Relaxed structures: P4/nmm PbBrF(001) on Pm-3m SrTiO3(100)

4 cells of PbBrF(001) on 5 of SrTiO3(100), with [010] along [012]; the film is strained by +4.5% and +4.5% in the plane and −6.9% along its normal. The learned potential PET-MAD placed the film on the substrate, for up to three pairs of terminations. DFT then relaxed up to 6 Å on each side of the interface, with the rest of the substrate held and the rest of the film rigid, and the same atoms of each slab alone.

The interface (24 Br, 24 F, 75 O, 24 Pb, 25 Sr and 25 Ti atoms), relaxed in r2SCAN+rVV10:
197
Lattice="3.902 7.804 0 -7.804 3.902 0 0 0 53.76" pbc="T T F"
O -3.856 1.98 6.976
O 0.046 1.979 6.976
O -5.815 3.937 6.97
O -1.913 3.937 6.97
O -3.856 5.881 6.976
O 0.046 5.881 6.976
O -5.815 7.839 6.97
O -1.913 7.839 6.97
O 1.989 7.839 6.97
O -3.856 9.783 6.976
Ti -2.012 1.904 7.064
Ti -5.914 5.806 7.064
Ti -2.012 5.806 7.064
Ti 1.89 5.806 7.064
Ti -2.012 9.708 7.064
Sr -3.937 3.886 8.804
Sr -0.035 3.886 8.804
Sr -3.937 7.787 8.804
Sr -0.035 7.787 8.804
Sr 3.867 7.787 8.804
O -1.932 1.957 8.905
O -5.834 5.859 8.905
O -1.932 5.859 8.905
O 1.97 5.859 8.905
O -1.932 9.761 8.905
Ti -1.994 1.948 10.873
O -3.88 1.952 10.855
O 0.022 1.952 10.855
O -5.825 3.902 10.856
O -1.923 3.902 10.856
Ti -5.896 5.85 10.873
Ti -1.994 5.85 10.873
Ti 1.908 5.85 10.873
O -3.88 5.854 10.855
O 0.022 5.854 10.855
O -5.825 7.804 10.856
O -1.923 7.804 10.856
O 1.979 7.804 10.856
O -3.88 9.756 10.855
Ti -1.994 9.752 10.873
Sr 0 0 12.794
O -1.951 1.951 12.794
Sr -3.902 3.902 12.794
Sr 0 3.902 12.794
O -5.853 5.853 12.794
O -1.951 5.853 12.794
O 1.951 5.853 12.794
Sr -3.902 7.804 12.794
Sr 0 7.804 12.794
O -1.951 9.755 12.794
O -3.902 1.951 14.745
Ti -1.951 1.951 14.745
O 0 1.951 14.745
O -5.853 3.902 14.745
O -1.951 3.902 14.745
O 1.951 3.902 14.745
Ti -5.853 5.853 14.745
O -3.902 5.853 14.745
Ti -1.951 5.853 14.745
O 0 5.853 14.745
Ti 1.951 5.853 14.745
O -1.951 7.804 14.745
O 1.951 7.804 14.745
O -3.902 9.755 14.745
Ti -1.951 9.755 14.745
Sr 0 0 16.696
O -1.951 1.951 16.696
Sr -3.902 3.902 16.696
Sr 0 3.902 16.696
O -5.853 5.853 16.696
O -1.951 5.853 16.696
O 1.951 5.853 16.696
Sr -3.902 7.804 16.696
Sr 0 7.804 16.696
O -1.951 9.755 16.696
O -3.902 1.951 18.647
Ti -1.951 1.951 18.647
O 0 1.951 18.647
O -5.853 3.902 18.647
O -1.951 3.902 18.647
O 1.951 3.902 18.647
Ti -5.853 5.853 18.647
O -3.902 5.853 18.647
Ti -1.951 5.853 18.647
O 0 5.853 18.647
Ti 1.951 5.853 18.647
O -1.951 7.804 18.647
O 1.951 7.804 18.647
O -3.902 9.755 18.647
Ti -1.951 9.755 18.647
Sr -0.002 0.001 20.556
O -1.948 1.95 20.58
Sr -3.903 3.9 20.556
Sr 0.001 3.904 20.556
O 1.949 5.85 20.581
O -5.853 5.854 20.601
O -1.954 5.855 20.581
Sr -3.9 7.804 20.556
Sr 0 7.804 20.551
O -1.95 9.758 20.581
O -1.951 3.902 22.514
O 0.01 5.854 22.546
O -1.95 7.794 22.546
O 1.95 7.814 22.542
O -3.902 9.755 22.515
O -0.01 9.754 22.542
Ti -1.954 1.96 22.596
O 0.001 1.955 22.571
O -5.856 3.904 22.57
Ti -1.948 5.844 22.597
Ti -5.853 5.854 22.615
O -3.903 5.852 22.573
Ti 1.96 5.856 22.597
O -5.851 7.804 22.573
Ti -1.96 9.752 22.596
Sr -0.01 0.005 24.31
Sr -3.906 3.89 24.312
Sr 0.005 3.914 24.317
Sr -3.889 7.799 24.317
Sr 0 7.805 24.275
O -1.996 1.994 24.488
O -1.909 5.807 24.491
O -5.856 5.855 24.542
O 1.995 5.898 24.489
O -1.995 9.715 24.489
Br -0.859 0.919 27.473
Br -4.747 3.034 27.471
Br 0.95 4.818 27.53
Br -2.955 6.96 27.514
Pb -6.045 5.803 28.54
Pb -2.118 3.885 28.701
Pb -4.047 9.675 28.694
Pb -0.131 7.777 28.777
F -2.926 1.954 29.993
F -0.016 2.87 30.022
F -6.819 3.916 30.018
F -3.87 4.878 30.038
F -1.017 5.914 30.019
F 1.901 6.814 30.007
F -4.91 7.861 30.049
F -1.938 8.814 30.01
Pb -1.016 0.967 31.365
Pb -4.964 2.952 31.386
Pb 0.906 4.839 31.365
Pb -3.02 6.812 31.39
Br -1.953 3.918 32.468
Br -5.855 5.869 32.468
Br -0.002 7.82 32.468
Br -3.904 9.771 32.468
Br -0.978 0.992 34.613
Br -4.88 2.943 34.613
Br 0.973 4.894 34.613
Br -2.929 6.845 34.613
Pb -1.957 3.921 35.709
Pb -5.859 5.872 35.709
Pb -0.006 7.823 35.709
Pb -3.908 9.774 35.709
F -2.929 1.967 37.053
F -0.002 2.943 37.056
F -6.831 3.918 37.053
F -3.904 4.894 37.056
F -0.978 5.869 37.053
F 1.949 6.845 37.056
F -4.88 7.82 37.053
F -1.953 8.796 37.056
Pb -0.981 0.996 38.397
Pb -4.883 2.947 38.397
Pb 0.97 4.897 38.397
Pb -2.932 6.848 38.397
Br -1.953 3.918 39.496
Br -5.855 5.869 39.496
Br -0.002 7.82 39.496
Br -3.904 9.771 39.496
Br -0.978 0.992 41.642
Br -4.88 2.943 41.642
Br 0.973 4.894 41.642
Br -2.929 6.845 41.642
Pb -2.057 3.929 42.77
Pb -5.959 5.88 42.77
Pb -0.106 7.831 42.77
Pb -4.008 9.782 42.77
F -2.931 1.952 44.121
F -0.02 2.971 44.127
F -6.833 3.903 44.121
F -3.922 4.922 44.127
F -0.98 5.854 44.121
F 1.931 6.873 44.127
F -4.882 7.805 44.121
F -1.971 8.824 44.127
Pb -1.215 0.98 45.505
Pb -5.117 2.931 45.505
Pb 0.736 4.882 45.505
Pb -3.166 6.833 45.505
Br -1.859 3.92 46.711
Br -5.761 5.871 46.711
Br 0.092 7.822 46.711
Br -3.81 9.773 46.711

The strained slab of P4/nmm PbBrF(001) alone (24 Br, 24 F and 24 Pb atoms), relaxed in r2SCAN+rVV10:
72
Lattice="3.902 7.804 0 -7.804 3.902 0 0 0 33.6" pbc="T T F"
Br -0.96 0.911 7.194
Br -4.863 2.862 7.193
Br 0.991 4.813 7.194
Br -2.911 6.764 7.192
Pb -2.047 4.158 8.378
Pb -5.95 6.109 8.379
Pb -0.097 8.06 8.379
Pb -3.999 10.012 8.379
F -2.974 1.965 9.748
F 0.015 2.96 9.748
F -6.876 3.915 9.749
F -3.886 4.911 9.748
F -1.023 5.867 9.748
F 1.965 6.863 9.748
F -4.925 7.818 9.748
F -1.937 8.814 9.748
Pb -1.027 1.096 11.097
Pb -4.927 3.047 11.097
Pb 0.925 4.998 11.097
Pb -2.978 6.949 11.097
Br -1.963 3.911 12.216
Br -5.865 5.862 12.216
Br -0.012 7.813 12.216
Br -3.914 9.764 12.216
Br -0.987 0.986 14.361
Br -4.889 2.937 14.361
Br 0.964 4.888 14.361
Br -2.938 6.838 14.361
Pb -1.967 3.914 15.457
Pb -5.869 5.865 15.457
Pb -0.015 7.816 15.457
Pb -3.917 9.767 15.457
F -2.939 1.96 16.802
F -0.012 2.936 16.804
F -6.841 3.911 16.802
F -3.914 4.887 16.804
F -0.988 5.862 16.802
F 1.939 6.838 16.804
F -4.89 7.813 16.802
F -1.963 8.789 16.804
Pb -0.99 0.989 18.145
Pb -4.892 2.94 18.145
Pb 0.961 4.891 18.145
Pb -2.941 6.842 18.145
Br -1.963 3.911 19.244
Br -5.865 5.862 19.244
Br -0.012 7.813 19.244
Br -3.914 9.764 19.244
Br -0.987 0.986 21.39
Br -4.889 2.937 21.39
Br 0.964 4.888 21.39
Br -2.938 6.838 21.39
Pb -2.067 3.922 22.518
Pb -5.969 5.873 22.518
Pb -0.116 7.824 22.518
Pb -4.018 9.775 22.518
F -2.941 1.945 23.869
F -0.03 2.964 23.875
F -6.843 3.896 23.869
F -3.932 4.915 23.875
F -0.99 5.847 23.869
F 1.921 6.866 23.875
F -4.892 7.798 23.869
F -1.981 8.817 23.875
Pb -1.225 0.973 25.253
Pb -5.127 2.924 25.253
Pb 0.726 4.875 25.253
Pb -3.176 6.826 25.253
Br -1.869 3.913 26.459
Br -5.771 5.864 26.459
Br 0.082 7.815 26.459
Br -3.82 9.766 26.459

The interface (24 Br, 24 F, 75 O, 24 Pb, 25 Sr and 25 Ti atoms), relaxed in r2SCAN+rVV10:
197
Lattice="3.902 7.804 0 -7.804 3.902 0 0 0 53.76" pbc="T T F"
O -1.954 1.948 7.09
O -5.856 5.85 7.09
O -1.954 5.85 7.09
O 1.948 5.85 7.09
O -1.954 9.752 7.09
Sr -7.8 3.904 7.299
Sr -3.898 3.904 7.299
Sr 0.004 3.904 7.299
Sr -3.898 7.806 7.299
Sr 0.004 7.806 7.299
O -0.001 1.949 9.036
Ti -1.95 1.952 8.991
O -5.854 3.9 9.035
O -1.952 3.9 9.035
O 1.95 3.9 9.035
Ti -5.852 5.854 8.991
O -3.903 5.851 9.036
Ti -1.95 5.854 8.991
O -0.001 5.851 9.036
Ti 1.952 5.854 8.991
O -1.952 7.802 9.035
O 1.95 7.802 9.035
O -3.903 9.753 9.036
Ti -1.95 9.756 8.991
O -0.001 9.753 9.036
O -1.952 1.949 11.002
Sr -7.802 3.903 11.044
Sr -3.9 3.903 11.044
Sr 0.002 3.903 11.044
O -5.854 5.851 11.002
O -1.952 5.851 11.002
O 1.95 5.851 11.002
Sr -3.9 7.805 11.044
Sr 0.002 7.805 11.044
O -1.952 9.753 11.002
O -3.902 1.951 12.937
Ti -1.951 1.951 12.937
O 0 1.951 12.937
O -5.853 3.902 12.937
O -1.951 3.902 12.937
O 1.951 3.902 12.937
Ti -5.853 5.853 12.937
O -3.902 5.853 12.937
Ti -1.951 5.853 12.937
O 0 5.853 12.937
Ti 1.951 5.853 12.937
O -1.951 7.804 12.937
O 1.951 7.804 12.937
O -3.902 9.755 12.937
Ti -1.951 9.755 12.937
Sr 0 0 14.888
O -1.951 1.951 14.888
Sr -3.902 3.902 14.888
Sr 0 3.902 14.888
O -5.853 5.853 14.888
O -1.951 5.853 14.888
O 1.951 5.853 14.888
Sr -3.902 7.804 14.888
Sr 0 7.804 14.888
O -1.951 9.755 14.888
O -3.902 1.951 16.839
Ti -1.951 1.951 16.839
O 0 1.951 16.839
O -5.853 3.902 16.839
O -1.951 3.902 16.839
O 1.951 3.902 16.839
Ti -5.853 5.853 16.839
O -3.902 5.853 16.839
Ti -1.951 5.853 16.839
O 0 5.853 16.839
Ti 1.951 5.853 16.839
O -1.951 7.804 16.839
O 1.951 7.804 16.839
O -3.902 9.755 16.839
Ti -1.951 9.755 16.839
Sr 0 0 18.79
O -1.951 1.951 18.79
Sr -3.902 3.902 18.79
Sr 0 3.902 18.79
O -5.853 5.853 18.79
O -1.951 5.853 18.79
O 1.951 5.853 18.79
Sr -3.902 7.804 18.79
Sr 0 7.804 18.79
O -1.951 9.755 18.79
Ti -1.98 1.921 20.708
O -3.883 1.963 20.729
O 0.017 1.97 20.715
O -5.841 3.909 20.723
Ti -5.88 5.827 20.733
Ti -1.969 5.829 20.732
Ti 1.919 5.834 20.709
O 0.006 5.859 20.692
O -1.936 7.821 20.716
O 1.97 7.811 20.689
Ti -1.978 9.727 20.716
O -1.941 3.915 20.767
O -3.889 5.864 20.756
O -5.833 7.813 20.757
O -3.892 9.767 20.759
O -1.89 1.888 22.666
O -5.87 5.814 22.719
O -1.886 5.941 22.704
O 1.871 5.924 22.664
O -1.898 9.768 22.687
Sr -3.936 3.897 22.79
Sr -0.007 3.871 22.775
Sr -3.921 7.754 22.793
Sr -0.04 7.784 22.799
Sr 3.886 7.787 22.761
Ti -2.01 1.884 24.494
O -1.914 3.92 24.465
Ti 1.902 5.812 24.493
O -5.812 7.862 24.529
Ti -2.017 9.702 24.525
O -3.876 9.784 24.464
O -3.852 2 24.554
Ti -5.928 5.795 24.601
Ti -1.994 5.769 24.567
O -3.839 5.874 24.604
O 1.998 7.842 24.635
O 0.031 1.994 24.684
O -5.817 3.939 24.717
O 0.05 5.889 24.708
O -1.933 7.871 24.706
Br -1.919 4.899 27.447
Br -5.768 6.492 27.404
Br -3.818 10.543 27.537
Br 0.069 8.575 27.563
Pb 0.795 5.804 28.537
Pb -2.969 7.746 28.544
Pb -0.936 1.746 28.641
Pb -4.889 3.845 28.561
F -2.822 2.789 29.914
F 0.024 3.728 29.874
F -6.79 4.723 29.924
F -3.902 5.675 29.933
F 2.012 7.659 29.93
F -4.837 8.551 29.917
F -0.906 6.647 29.957
F -1.929 9.569 29.954
Pb -1.955 4.701 31.284
Pb -5.829 6.717 31.29
Pb 0.009 8.671 31.253
Pb -3.9 10.527 31.256
Br -0.923 1.77 32.382
Br -4.825 3.72 32.382
Br 1.028 5.671 32.382
Br -2.874 7.622 32.382
Br -1.898 4.697 34.527
Br -5.8 6.648 34.527
Br 0.053 8.599 34.527
Br -3.849 10.55 34.527
Pb -0.926 1.772 35.623
Pb -4.828 3.723 35.623
Pb 1.024 5.674 35.623
Pb -2.877 7.625 35.623
F -2.874 2.745 36.97
F 0.052 3.72 36.968
F -6.776 4.696 36.97
F -3.85 5.671 36.968
F -0.923 6.647 36.97
F 2.003 7.622 36.968
F -4.825 8.598 36.97
F -1.899 9.573 36.968
Pb -1.901 4.7 38.311
Pb -5.803 6.651 38.311
Pb 0.05 8.602 38.311
Pb -3.852 10.553 38.311
Br -0.923 1.77 39.41
Br -4.825 3.72 39.41
Br 1.028 5.671 39.41
Br -2.874 7.622 39.41
Br -1.898 4.697 41.556
Br -5.8 6.648 41.556
Br 0.053 8.599 41.556
Br -3.849 10.55 41.556
Pb -1.027 1.78 42.684
Pb -4.929 3.731 42.684
Pb 0.924 5.682 42.684
Pb -2.978 7.633 42.684
F -2.892 2.773 44.041
F 0.05 3.705 44.035
F -6.794 4.724 44.041
F -3.852 5.656 44.035
F -0.941 6.675 44.041
F 2.001 7.607 44.035
F -4.843 8.626 44.041
F -1.901 9.558 44.035
Pb -2.136 4.684 45.419
Pb -6.038 6.635 45.419
Pb -0.185 8.586 45.419
Pb -4.087 10.537 45.419
Br -0.829 1.771 46.625
Br -4.731 3.722 46.625
Br 1.122 5.673 46.625
Br -2.78 7.624 46.625
